Relaxed structures from a DFT study of interstitial H in amorphous Ga2O3

They can include metastable forms and reference structures, such as a clean host or a free molecule. Learned potentials proposed many of the starting structures, and made any amorphous part.

A periodic cell (Ga72HO108, charge +1), relaxed in HSE06:
181
Lattice="12.9577 0 0 0 12.9577 0 0 0 12.9577" pbc="T T T"
Ga 9.08 2.08 0.174
O 11.695 12.376 0.218
O 1.559 5.287 0.304
O 8.041 7.174 0.271
O 10.39 8.989 0.32
Ga 8.063 11.89 0.366
O 4.936 10.908 0.58
Ga 3.944 2.089 0.679
O 2.325 2.925 0.714
O 0.125 7.757 0.693
O 2.917 8.112 0.654
Ga 0.505 11.968 0.655
O 10.552 3.082 0.786
O 9.17 0.488 0.948
O 8.033 3.436 0.866
Ga 6.243 3.804 0.881
Ga 9.578 4.719 0.935
O 11.413 5.563 0.946
O 5.796 8.278 0.91
Ga 1.429 8.724 1.514
O 1.062 10.451 1.575
O 6.187 5.474 1.654
O 9.207 11.094 1.712
O 6.892 12.303 1.83
Ga 1.644 4.274 1.936
Ga 4.313 8.306 1.899
Ga 10.602 12.484 1.89
O 5.274 2.455 1.982
Ga 12.37 6.655 2.043
Ga 8.056 7.094 2.104
Ga 10.35 9.59 2.145
O 0.759 12.781 2.277
Ga 11.44 3.008 2.362
O 9.108 5.591 2.444
Ga 5.436 11.241 2.355
O 0.328 3.026 2.507
O 11.614 10.945 2.539
O 11.39 1.173 2.737
O 9 8.519 2.833
O 0.856 5.863 2.862
O 11.682 8.098 2.961
O 4.405 9.789 2.999
O 4.588 12.776 3.002
O 4.124 6.899 3.054
Ga 5.785 1.237 3.229
Ga 0.579 1.342 3.222
O 2.976 4.426 3.205
Ga 8.107 12.167 3.245
O 1.933 8.388 3.306
Ga 0.405 11.132 3.263
Ga 5.685 5.962 3.354
Ga 2.399 6.466 3.739
O 7.13 7.037 3.701
O 10.928 3.894 3.821
O 9.811 12.439 3.822
O 7.483 0.988 3.87
O 2.306 1.485 3.984
O 6.927 11.009 4.047
O 2.16 11.35 4.073
Ga 9.468 4.886 4.176
Ga 2.953 9.688 4.153
Ga 3.218 12.846 4.225
Ga 3.363 3.03 4.329
Ga 10.887 0.741 4.522
O 8.006 3.84 4.601
Ga 8.765 7.975 4.623
O 4.874 1.969 4.729
Ga 11.827 8.642 4.684
O 12.731 0.621 4.821
O 5.313 4.926 4.817
O 12.948 10.121 4.82
O 9.728 6.439 5.149
O 10.15 9.293 5.109
Ga 8.239 2.067 5.166
H 12.629 3.419 5.459
O 2.648 6.625 5.539
O 9.935 1.69 5.753
Ga 7.279 10.698 5.784
O 4.128 12.606 5.82
O 2.888 3.814 5.894
Ga 6.605 4.123 5.887
O 7.692 8.726 5.878
O 3.542 9.552 5.865
Ga 4 5.47 6.107
O 11.986 7.663 6.207
Ga 5.499 1.025 6.347
O 12.78 2.957 6.297
O 6.897 2.344 6.42
Ga 0.44 0.939 6.526
Ga 10.987 6.077 6.643
Ga 0.454 10.494 6.591
O 10.26 4.325 6.663
Ga 4.403 10.997 6.65
O 8.803 11.199 6.736
O 6.707 12.603 6.657
O 4.834 7.14 6.771
Ga 10.142 9.938 6.812
Ga 6.273 8.235 6.903
O 5.929 10.087 6.904
O 1.193 12.131 6.895
Ga 3.158 8.092 7.078
O 1.344 8.968 7.082
O 7.346 5.109 7.233
O 12.795 5.608 7.185
Ga 10.918 2.626 7.299
O 11.676 10.899 7.308
O 2.005 1.539 7.353
O 4.853 4.29 7.352
O 11.84 0.881 7.535
Ga 3.342 2.988 7.506
Ga 0.451 7.353 7.468
Ga 0.52 4.056 7.755
O 4.55 1.553 7.907
Ga 7.941 12.349 7.995
Ga 9.016 4.73 8.114
Ga 2.477 12.851 8.092
O 2.207 6.86 8.189
O 9.836 8.962 8.316
O 3.766 11.545 8.277
O 10.19 6.237 8.39
Ga 11.284 12.348 8.425
O 9.492 2.858 8.536
O 2.192 4.123 8.486
O 6.918 8.023 8.648
Ga 6.125 4.712 8.705
O 9.554 0.014 8.819
O 12.261 3.18 8.806
O 4.15 8.739 8.807
O 12.566 7.937 9.055
Ga 8.258 9.164 9.255
O 7.628 10.912 9.315
O 7.133 0.62 9.437
Ga 2.784 5.685 9.515
Ga 10.716 7.63 9.51
Ga 5.442 1.509 9.593
O 7.85 4.878 9.583
O 4.818 5.901 9.61
Ga 3.685 10.299 9.646
Ga 5.392 7.68 9.678
O 1.668 12.731 9.714
Ga 9.341 1.627 9.845
O 1.872 9.974 9.838
O 5.564 3.333 9.898
O 11.921 11.815 10.107
Ga 0.964 8.386 10.239
Ga 12.514 2.529 10.488
O 4.248 0.53 10.593
O 9.213 8.385 10.642
Ga 0.711 11.249 10.552
Ga 7.581 12.162 10.653
O 11.049 1.408 10.807
O 2.048 7.018 10.854
O 2.948 4.454 10.954
O 4.743 10.677 11.075
O 1.245 2.08 11.203
Ga 2.403 0.606 11.262
O 8.559 2.426 11.349
Ga 8.152 4.297 11.252
Ga 4.822 4.469 11.333
O 11.508 7.038 11.259
O 5.983 8.064 11.349
O 0.015 9.523 11.429
O 12.71 4.096 11.511
Ga 10.96 12.608 11.516
O 9.185 12.183 11.583
O 6.639 5.003 12.015
O 9.675 4.989 12.033
Ga 11.52 5.37 12.039
Ga 1.623 3.755 12.076
O 1.364 12.116 12.059
O 6.645 12.639 12.123
Ga 4.81 12.287 12.166
Ga 11.898 8.45 12.41
Ga 8.755 8.674 12.397
Ga 5.76 9.619 12.435
O 4.418 6.004 12.472
Ga 2.696 6.561 12.55
O 7.596 10.121 12.483
O 5.043 3.109 12.585
Ga 6.147 6.705 12.803
O 3.503 0.457 12.952

A periodic cell (Ga72HO108, charge +1), relaxed in r2SCAN:
181
Lattice="12.9577 0 0 0 12.9577 0 0 0 12.9577" pbc="T T T"
O 3.504 0.473 0.015
Ga 9.094 2.106 0.076
O 11.756 12.357 0.125
O 1.534 5.282 0.336
O 8.033 7.188 0.266
O 10.382 9.098 0.367
Ga 8.009 11.925 0.373
O 4.938 10.934 0.6
Ga 0.584 12.006 0.647
Ga 3.934 2.107 0.71
O 10.578 3.043 0.746
O 0.103 7.773 0.714
O 2.889 8.133 0.668
O 9.186 0.474 0.772
O 2.29 2.908 0.759
O 8.045 3.416 0.859
Ga 6.256 3.809 0.874
O 5.775 8.279 0.935
Ga 9.604 4.7 0.969
O 11.393 5.581 0.952
Ga 1.399 8.754 1.538
O 1.013 10.488 1.623
O 6.195 5.485 1.654
Ga 10.661 12.505 1.66
Ga 4.284 8.3 1.923
O 9.199 11.235 1.878
O 6.878 12.36 1.864
O 5.288 2.467 2.004
Ga 1.567 4.252 1.969
Ga 12.342 6.663 2.059
Ga 8.026 7.099 2.099
Ga 10.356 9.616 2.227
O 0.648 12.871 2.261
Ga 11.338 2.851 2.389
O 9.087 5.616 2.442
Ga 5.438 11.231 2.38
O 0.234 2.946 2.493
O 11.55 11.051 2.608
O 10.999 1.029 2.792
O 8.945 8.569 2.816
O 0.806 5.848 2.894
O 11.662 8.141 2.965
O 4.373 9.796 3.013
O 4.611 12.775 3.011
O 4.105 6.887 3.071
Ga 5.876 1.198 3.182
O 2.937 4.428 3.205
Ga 0.713 1.391 3.31
O 1.902 8.381 3.323
Ga 0.362 11.229 3.301
Ga 8.138 12.129 3.28
Ga 5.676 5.953 3.361
O 10.788 3.828 3.745
O 7.108 7.052 3.715
O 7.607 0.979 3.826
Ga 2.375 6.44 3.754
O 2.414 1.511 3.991
O 6.922 10.975 4.05
O 2.151 11.401 4.056
Ga 9.431 4.899 4.189
Ga 2.901 9.709 4.158
Ga 3.498 3.069 4.314
Ga 3.272 12.847 4.258
O 9.687 12.216 4.476
Ga 10.92 0.662 4.608
O 7.946 3.86 4.578
Ga 8.743 7.982 4.607
O 4.979 1.952 4.711
Ga 11.829 8.653 4.704
O 12.771 0.557 4.777
O 5.27 4.88 4.792
O 12.954 10.133 4.813
Ga 8.293 2.11 5.146
O 9.751 6.477 5.108
O 10.131 9.317 5.074
H 9.426 11.878 5.377
O 2.626 6.619 5.559
O 9.971 1.709 5.752
Ga 7.241 10.66 5.806
O 4.176 12.589 5.839
O 2.932 3.79 5.883
Ga 6.572 4.095 5.907
O 7.704 8.707 5.914
O 3.528 9.548 5.858
Ga 3.984 5.455 6.119
Ga 5.556 1.012 6.343
O 12.799 2.869 6.307
O 11.918 7.754 6.285
O 6.963 2.319 6.435
Ga 0.436 1.068 6.537
O 10.23 4.366 6.576
Ga 11.005 6.077 6.625
Ga 0.46 10.503 6.594
O 6.758 12.561 6.615
Ga 4.391 10.971 6.672
O 8.843 11.161 6.712
O 4.821 7.118 6.775
Ga 10.164 9.826 6.832
Ga 6.276 8.188 6.928
O 5.916 10.049 6.941
O 1.184 12.146 6.873
O 12.81 5.625 7.131
Ga 3.138 8.079 7.074
O 1.337 8.96 7.072
Ga 11.028 2.688 7.191
O 7.347 5.136 7.205
O 4.897 4.27 7.336
O 11.669 10.842 7.299
O 2.081 1.515 7.361
O 11.831 0.831 7.53
Ga 3.366 2.96 7.508
Ga 0.436 7.354 7.495
Ga 0.532 4.007 7.612
O 4.621 1.555 7.895
Ga 7.955 12.339 7.992
Ga 9.027 4.726 8.072
Ga 2.454 12.818 8.085
O 2.192 6.877 8.224
O 3.769 11.538 8.296
O 9.537 2.874 8.444
O 2.197 4.128 8.437
O 10.211 6.218 8.397
O 9.809 8.925 8.353
Ga 11.295 12.311 8.401
Ga 6.14 4.723 8.706
O 6.912 7.98 8.675
O 12.261 3.263 8.818
O 4.15 8.733 8.812
O 9.557 12.945 8.825
O 12.554 7.94 9.083
Ga 8.229 9.146 9.293
O 7.603 10.896 9.298
O 7.131 0.604 9.409
Ga 2.739 5.65 9.517
Ga 10.708 7.608 9.537
Ga 5.459 1.514 9.59
O 7.864 4.899 9.56
O 4.807 5.882 9.623
Ga 5.37 7.664 9.701
Ga 3.686 10.287 9.663
O 1.65 12.73 9.714
Ga 9.394 1.67 9.765
O 1.869 9.957 9.83
O 5.575 3.337 9.907
O 11.928 11.773 10.082
Ga 0.959 8.374 10.266
Ga 12.522 2.554 10.456
O 4.254 0.534 10.595
Ga 0.719 11.239 10.554
Ga 7.601 12.171 10.634
O 9.195 8.398 10.687
O 11.049 1.407 10.782
O 2.024 6.994 10.881
O 2.929 4.428 10.962
O 4.743 10.681 11.095
Ga 2.414 0.618 11.246
O 1.234 2.071 11.222
Ga 8.157 4.327 11.232
O 8.554 2.445 11.267
Ga 4.809 4.476 11.328
O 11.479 7.066 11.297
O 5.985 8.081 11.362
Ga 10.937 12.59 11.438
O 12.708 4.097 11.538
O 0.03 9.533 11.464
O 9.203 12.039 11.553
O 6.637 5.012 12.013
O 9.675 4.98 12.049
Ga 11.518 5.377 12.047
Ga 1.605 3.747 12.104
O 1.445 12.081 12.055
O 6.653 12.661 12.107
Ga 4.808 12.307 12.171
Ga 11.874 8.49 12.44
Ga 8.752 8.707 12.441
O 4.402 6.014 12.481
Ga 5.739 9.622 12.465
O 5.025 3.122 12.597
Ga 2.672 6.561 12.583
O 7.578 10.137 12.6
Ga 6.138 6.711 12.811

A periodic cell (Ga72HO108, charge +1), relaxed in HSE06:
181
Lattice="12.9577 0 0 0 12.9577 0 0 0 12.9577" pbc="T T T"
Ga 9.093 2.107 0.082
O 11.748 12.355 0.135
O 1.555 5.279 0.338
O 8.027 7.206 0.273
O 10.381 9.092 0.367
Ga 8.007 11.925 0.372
O 4.935 10.933 0.583
Ga 3.941 2.108 0.695
O 0.095 7.775 0.724
O 2.884 8.125 0.666
Ga 0.57 11.998 0.657
O 9.181 0.475 0.776
O 2.301 2.91 0.754
O 10.568 3.043 0.766
O 8.041 3.424 0.836
Ga 6.255 3.812 0.871
O 5.761 8.28 0.918
Ga 9.607 4.698 0.971
O 11.392 5.587 0.953
Ga 1.401 8.747 1.536
O 6.183 5.48 1.649
O 1.002 10.476 1.62
Ga 10.656 12.507 1.668
Ga 4.281 8.292 1.913
O 9.202 11.241 1.881
O 6.875 12.338 1.859
O 5.302 2.446 1.978
Ga 1.578 4.245 1.967
Ga 12.346 6.658 2.066
Ga 8.041 7.115 2.1
Ga 10.359 9.617 2.223
O 0.64 12.853 2.274
Ga 11.35 2.855 2.395
O 9.074 5.617 2.432
Ga 5.425 11.23 2.358
O 0.245 2.931 2.488
O 11.547 11.045 2.609
O 11.002 1.033 2.796
O 8.961 8.571 2.831
O 0.818 5.845 2.886
O 11.666 8.132 2.974
O 4.376 9.79 2.998
O 4.61 12.768 3.005
O 4.106 6.879 3.058
Ga 5.868 1.192 3.175
O 2.937 4.411 3.209
Ga 0.709 1.377 3.312
O 1.915 8.379 3.315
Ga 0.362 11.207 3.299
Ga 8.129 12.125 3.276
Ga 5.683 5.96 3.353
O 10.813 3.877 3.718
Ga 2.383 6.433 3.75
O 7.109 7.064 3.698
O 7.6 0.979 3.808
O 2.409 1.493 3.988
O 2.155 11.387 4.05
Ga 2.913 9.702 4.149
O 6.922 10.985 4.059
Ga 9.437 4.911 4.177
Ga 3.48 3.049 4.316
Ga 3.274 12.836 4.253
O 9.68 12.226 4.478
Ga 10.919 0.663 4.609
O 7.967 3.864 4.578
Ga 8.739 7.985 4.62
O 4.966 1.939 4.695
Ga 11.824 8.646 4.709
O 12.764 0.581 4.786
O 5.297 4.901 4.797
O 12.946 10.13 4.818
Ga 8.288 2.109 5.125
O 9.738 6.476 5.115
O 10.136 9.302 5.104
H 9.422 11.884 5.371
O 2.643 6.607 5.549
O 9.969 1.729 5.726
Ga 7.233 10.68 5.811
O 4.18 12.582 5.829
O 2.951 3.784 5.882
Ga 6.59 4.104 5.901
O 7.683 8.723 5.904
O 3.518 9.547 5.856
Ga 4.003 5.454 6.114
Ga 5.553 1.013 6.335
O 12.797 2.874 6.335
O 11.947 7.713 6.259
O 6.953 2.322 6.4
Ga 0.427 1.074 6.547
O 10.239 4.37 6.59
Ga 11.01 6.072 6.635
Ga 0.448 10.497 6.598
O 6.763 12.575 6.618
Ga 4.372 10.971 6.671
O 8.836 11.175 6.713
O 4.822 7.133 6.768
Ga 10.15 9.845 6.844
Ga 6.265 8.213 6.93
O 5.904 10.069 6.935
O 1.161 12.143 6.88
Ga 3.136 8.072 7.067
O 1.331 8.96 7.079
Ga 11.025 2.69 7.185
O 7.354 5.114 7.219
O 12.804 5.619 7.18
O 4.897 4.28 7.339
O 11.661 10.842 7.314
O 2.077 1.504 7.366
O 11.813 0.827 7.52
Ga 3.364 2.962 7.507
Ga 0.437 7.35 7.504
Ga 0.524 4.004 7.647
O 4.626 1.57 7.882
Ga 7.948 12.349 8.001
Ga 9.033 4.723 8.08
Ga 2.422 12.807 8.094
O 2.197 6.874 8.217
O 3.736 11.528 8.289
O 9.552 2.873 8.445
O 2.201 4.126 8.438
O 10.206 6.223 8.398
O 9.806 8.924 8.352
Ga 11.291 12.315 8.41
Ga 6.142 4.712 8.707
O 6.907 8.001 8.672
O 12.271 3.241 8.843
O 4.148 8.731 8.815
O 9.554 12.954 8.84
O 12.554 7.94 9.089
Ga 8.232 9.149 9.294
O 7.622 10.902 9.304
O 7.108 0.591 9.406
Ga 2.748 5.653 9.51
Ga 10.707 7.608 9.535
Ga 5.449 1.512 9.581
O 7.868 4.875 9.564
O 4.813 5.885 9.617
Ga 5.373 7.667 9.698
Ga 3.679 10.282 9.661
O 1.643 12.724 9.729
Ga 9.435 1.682 9.774
O 5.569 3.334 9.905
O 1.868 9.957 9.857
O 11.928 11.777 10.089
Ga 0.953 8.376 10.272
Ga 12.535 2.554 10.481
O 4.247 0.535 10.586
Ga 0.715 11.238 10.57
Ga 7.609 12.182 10.633
O 9.2 8.407 10.686
O 11.068 1.401 10.797
O 2.02 6.997 10.876
O 2.931 4.443 10.96
O 4.739 10.679 11.086
O 1.249 2.078 11.226
Ga 8.16 4.324 11.241
Ga 2.413 0.616 11.252
O 8.579 2.445 11.267
Ga 4.813 4.484 11.322
O 11.476 7.062 11.299
O 5.99 8.084 11.355
Ga 10.938 12.585 11.447
O 0.018 9.527 11.467
O 12.71 4.094 11.559
O 9.202 12.051 11.559
O 6.639 5.018 12.007
Ga 1.616 3.753 12.105
O 9.679 4.976 12.056
Ga 11.519 5.377 12.053
O 1.426 12.092 12.067
O 6.652 12.651 12.102
Ga 4.81 12.303 12.154
Ga 11.871 8.481 12.445
Ga 8.752 8.712 12.436
O 4.408 6.025 12.461
Ga 5.743 9.624 12.456
O 5.021 3.141 12.596
Ga 2.679 6.559 12.57
O 7.581 10.138 12.6
Ga 6.14 6.714 12.805
O 3.515 0.477 12.954

A periodic cell (Ga72HO108, charge +1), relaxed in r2SCAN:
181
Lattice="12.9577 0 0 0 12.9577 0 0 0 12.9577" pbc="T T T"
O 3.493 0.449 0.015
Ga 9.053 2.069 0.143
O 11.698 12.418 0.226
O 1.55 5.289 0.317
O 8.058 7.131 0.275
O 10.39 8.983 0.324
Ga 8.058 11.884 0.367
O 2.917 8.128 0.648
O 4.932 10.903 0.588
Ga 3.927 2.085 0.694
O 2.295 2.911 0.741
O 0.129 7.762 0.691
Ga 0.512 11.993 0.663
O 10.526 3.088 0.782
O 8.021 3.437 0.843
Ga 6.226 3.804 0.873
Ga 9.549 4.738 0.922
O 5.813 8.27 0.925
O 9.154 0.5 0.964
O 11.403 5.553 0.958
Ga 1.426 8.749 1.512
O 1.081 10.481 1.592
O 6.207 5.478 1.659
O 9.205 11.092 1.711
O 6.886 12.302 1.838
Ga 1.635 4.281 1.949
Ga 4.313 8.311 1.897
Ga 10.592 12.48 1.885
O 5.266 2.47 1.995
Ga 12.363 6.671 2.038
Ga 8.039 7.063 2.114
Ga 10.35 9.587 2.148
Ga 11.462 2.941 2.289
O 0.75 12.822 2.282
Ga 5.43 11.239 2.368
O 9.12 5.557 2.482
O 11.62 10.954 2.526
O 0.307 3.032 2.563
O 11.331 1.173 2.775
O 8.967 8.523 2.806
O 0.827 5.857 2.88
O 11.661 8.111 2.959
O 4.392 9.79 3.005
O 4.581 12.787 3.001
O 4.116 6.903 3.055
Ga 5.79 1.24 3.233
O 2.973 4.441 3.209
Ga 0.592 1.346 3.299
O 1.91 8.387 3.311
Ga 0.399 11.174 3.283
Ga 8.099 12.146 3.258
Ga 5.668 5.953 3.359
Ga 2.383 6.475 3.745
O 7.139 6.997 3.732
O 10.919 3.964 3.79
O 7.489 0.973 3.877
O 9.803 12.37 3.857
O 2.32 1.5 4.015
O 6.909 10.986 4.055
O 2.16 11.361 4.083
Ga 2.935 9.688 4.16
Ga 3.221 12.849 4.241
Ga 3.382 3.052 4.341
Ga 9.35 4.951 4.269
Ga 10.896 0.642 4.568
O 7.965 3.812 4.588
H 11.496 3.769 4.554
Ga 8.751 8.031 4.607
O 4.899 1.991 4.745
Ga 11.817 8.668 4.684
O 12.74 0.499 4.821
O 5.279 4.904 4.806
O 12.947 10.133 4.819
O 9.738 6.508 5.139
O 10.134 9.342 5.074
Ga 8.243 2.041 5.183
O 2.634 6.642 5.547
O 9.967 1.721 5.705
Ga 7.273 10.715 5.806
O 4.148 12.604 5.822
O 2.88 3.826 5.906
Ga 6.546 4.085 5.91
O 7.692 8.736 5.893
O 3.562 9.546 5.86
Ga 3.982 5.475 6.115
O 12.744 2.879 6.246
O 11.942 7.738 6.247
Ga 5.507 1.012 6.355
Ga 0.412 1.048 6.53
O 6.92 2.322 6.454
O 10.242 4.362 6.532
Ga 11.007 6.101 6.64
Ga 0.458 10.516 6.593
O 6.726 12.59 6.64
Ga 4.406 10.993 6.66
O 4.83 7.127 6.782
Ga 10.145 9.915 6.814
O 8.816 11.195 6.754
Ga 6.271 8.227 6.912
O 5.934 10.085 6.942
O 1.184 12.155 6.883
O 12.816 5.62 7.101
Ga 3.155 8.102 7.086
O 1.349 8.976 7.068
Ga 11.023 2.663 7.234
O 7.353 5.117 7.196
O 4.885 4.269 7.329
O 11.676 10.87 7.322
O 2.035 1.541 7.365
Ga 3.344 2.975 7.519
Ga 0.452 7.357 7.456
O 11.829 0.855 7.571
Ga 0.536 4.002 7.569
O 4.57 1.551 7.91
Ga 7.943 12.346 8.007
Ga 9.022 4.718 8.064
Ga 2.453 12.84 8.084
O 2.198 6.88 8.206
O 9.822 8.928 8.312
O 3.768 11.552 8.283
O 2.174 4.131 8.449
O 10.21 6.201 8.386
Ga 11.282 12.324 8.435
O 9.54 2.877 8.457
Ga 6.135 4.715 8.7
O 6.918 7.995 8.656
O 9.549 0.01 8.845
O 12.273 3.269 8.791
O 4.15 8.74 8.807
O 12.561 7.928 9.05
Ga 8.249 9.153 9.266
O 7.628 10.902 9.33
O 7.11 0.603 9.421
Ga 2.74 5.658 9.506
Ga 10.713 7.612 9.509
Ga 5.441 1.503 9.597
O 7.862 4.872 9.555
O 4.81 5.883 9.61
Ga 3.686 10.302 9.649
Ga 5.381 7.666 9.681
O 1.652 12.723 9.715
Ga 9.412 1.668 9.798
O 1.871 9.967 9.822
O 5.569 3.33 9.898
O 11.906 11.788 10.123
Ga 0.968 8.374 10.227
Ga 12.548 2.553 10.431
O 4.247 0.524 10.604
O 9.207 8.359 10.65
Ga 0.706 11.239 10.554
Ga 7.594 12.179 10.654
O 11.078 1.425 10.786
O 2.936 4.437 10.949
O 2.036 7.001 10.86
O 4.75 10.675 11.078
O 1.256 2.078 11.197
Ga 8.149 4.298 11.23
Ga 2.402 0.599 11.258
O 8.572 2.425 11.308
Ga 4.811 4.469 11.318
O 11.512 7.03 11.261
O 5.981 8.053 11.354
O 0.029 9.518 11.432
O 12.711 4.078 11.542
Ga 10.964 12.626 11.513
O 9.192 12.177 11.606
O 6.634 4.999 12.002
O 9.672 4.99 12.02
Ga 11.525 5.363 12.039
Ga 1.617 3.747 12.088
O 1.372 12.105 12.062
O 6.651 12.649 12.131
Ga 4.81 12.29 12.174
Ga 11.898 8.453 12.404
Ga 8.753 8.655 12.408
Ga 5.757 9.615 12.438
O 4.41 5.995 12.488
O 7.595 10.106 12.495
O 5.017 3.108 12.583
Ga 2.688 6.566 12.559
Ga 6.144 6.698 12.804

A periodic cell (Ga72HO108, charge +1), relaxed in HSE06:
181
Lattice="12.9577 0 0 0 12.9577 0 0 0 12.9577" pbc="T T T"
Ga 9.052 2.069 0.15
O 11.693 12.411 0.233
O 1.57 5.288 0.319
O 8.05 7.147 0.28
O 10.39 8.976 0.323
Ga 8.06 11.877 0.363
O 2.913 8.121 0.647
O 4.929 10.903 0.572
Ga 3.931 2.086 0.682
O 2.303 2.914 0.736
O 0.124 7.765 0.7
Ga 0.502 11.991 0.673
O 10.516 3.09 0.802
O 8.018 3.441 0.827
Ga 6.224 3.806 0.87
Ga 9.548 4.734 0.922
O 5.8 8.27 0.909
O 9.153 0.498 0.96
O 11.406 5.553 0.964
Ga 1.429 8.746 1.509
O 1.064 10.472 1.591
O 6.194 5.472 1.654
O 9.211 11.091 1.701
O 6.889 12.281 1.83
Ga 1.645 4.278 1.947
Ga 4.31 8.305 1.891
Ga 10.587 12.478 1.888
O 5.274 2.453 1.974
Ga 12.37 6.667 2.043
Ga 8.054 7.081 2.113
Ga 10.352 9.589 2.142
Ga 11.472 2.943 2.294
Ga 5.421 11.241 2.346
O 0.738 12.809 2.294
O 9.115 5.563 2.47
O 11.614 10.949 2.534
O 0.315 3.025 2.557
O 11.341 1.178 2.773
O 8.985 8.524 2.821
O 0.839 5.856 2.874
O 4.118 6.898 3.048
O 11.666 8.101 2.967
O 4.398 9.787 2.992
O 4.584 12.781 2.997
Ga 5.782 1.24 3.228
O 2.973 4.428 3.212
Ga 0.59 1.34 3.299
O 1.927 8.386 3.301
Ga 0.398 11.157 3.281
Ga 8.094 12.153 3.251
Ga 5.674 5.957 3.352
Ga 2.39 6.47 3.743
O 7.141 7.005 3.714
O 10.92 3.972 3.786
O 9.8 12.393 3.834
O 7.485 0.983 3.857
O 2.319 1.487 4.007
O 6.92 11.002 4.062
O 2.164 11.353 4.073
Ga 9.348 4.964 4.25
Ga 2.946 9.687 4.15
Ga 3.224 12.842 4.235
Ga 3.37 3.038 4.341
Ga 10.895 0.655 4.559
O 7.978 3.823 4.59
H 11.485 3.785 4.555
Ga 8.751 8.032 4.62
O 4.886 1.978 4.731
Ga 11.816 8.661 4.689
O 12.733 0.529 4.829
O 5.301 4.92 4.809
O 12.943 10.13 4.823
O 9.727 6.503 5.145
O 10.14 9.326 5.102
Ga 8.241 2.048 5.163
O 2.647 6.63 5.54
O 9.962 1.729 5.688
Ga 7.268 10.732 5.809
O 4.154 12.597 5.812
O 2.9 3.819 5.904
Ga 6.558 4.093 5.909
O 7.674 8.747 5.881
O 3.546 9.546 5.858
Ga 3.998 5.473 6.11
O 11.965 7.701 6.225
Ga 5.506 1.012 6.348
O 12.746 2.886 6.276
O 6.913 2.324 6.42
Ga 0.404 1.057 6.541
O 10.252 4.361 6.55
Ga 0.445 10.511 6.598
O 6.735 12.602 6.642
Ga 11.011 6.094 6.65
Ga 4.386 10.992 6.657
O 4.83 7.141 6.774
Ga 10.136 9.925 6.826
O 8.808 11.198 6.763
Ga 6.262 8.249 6.912
O 5.921 10.101 6.93
O 1.161 12.153 6.888
O 12.81 5.616 7.148
Ga 3.151 8.095 7.079
O 1.34 8.976 7.078
Ga 11.024 2.665 7.237
O 7.359 5.096 7.211
O 4.889 4.28 7.329
O 11.667 10.872 7.334
O 2.036 1.529 7.37
Ga 3.345 2.974 7.514
Ga 0.451 7.354 7.466
O 11.816 0.853 7.571
Ga 0.529 4.001 7.604
O 4.58 1.567 7.897
Ga 7.938 12.352 8.015
Ga 9.028 4.715 8.073
Ga 2.42 12.827 8.093
O 2.201 6.876 8.198
O 9.82 8.927 8.315
O 3.738 11.544 8.276
O 2.182 4.13 8.445
O 10.203 6.207 8.387
Ga 11.278 12.328 8.445
O 9.555 2.877 8.465
Ga 6.137 4.706 8.703
O 6.911 8.017 8.653
O 12.281 3.25 8.816
O 4.148 8.739 8.807
O 9.545 0.017 8.86
O 12.559 7.928 9.058
Ga 8.252 9.157 9.267
O 7.642 10.907 9.336
O 7.091 0.592 9.419
Ga 2.748 5.661 9.499
Ga 10.711 7.611 9.51
Ga 5.433 1.501 9.587
O 7.865 4.851 9.56
O 4.816 5.886 9.602
Ga 3.68 10.298 9.646
Ga 5.382 7.668 9.677
O 1.645 12.717 9.73
Ga 9.445 1.677 9.808
O 1.869 9.968 9.848
O 5.561 3.328 9.897
O 11.906 11.791 10.131
Ga 0.963 8.377 10.233
Ga 12.556 2.551 10.456
O 4.239 0.524 10.595
O 9.21 8.364 10.648
Ga 0.702 11.237 10.572
Ga 7.601 12.189 10.652
O 11.092 1.418 10.802
O 2.936 4.45 10.947
O 2.034 7.004 10.855
O 4.743 10.673 11.071
O 1.267 2.084 11.201
Ga 8.152 4.296 11.238
Ga 2.401 0.598 11.263
O 8.593 2.425 11.311
Ga 4.812 4.474 11.314
O 11.509 7.025 11.265
O 5.981 8.056 11.347
O 0.018 9.511 11.434
Ga 10.962 12.619 11.522
O 12.712 4.075 11.562
O 9.191 12.179 11.609
O 6.636 5.003 11.998
O 9.675 4.987 12.028
Ga 11.525 5.361 12.049
Ga 1.626 3.753 12.089
O 1.358 12.115 12.074
O 6.65 12.636 12.126
Ga 4.812 12.286 12.158
Ga 11.896 8.443 12.407
Ga 8.754 8.658 12.403
Ga 5.76 9.616 12.428
O 4.415 6.003 12.47
Ga 2.694 6.565 12.547
O 7.596 10.102 12.494
O 5.014 3.123 12.583
Ga 6.145 6.701 12.797
O 3.504 0.454 12.955
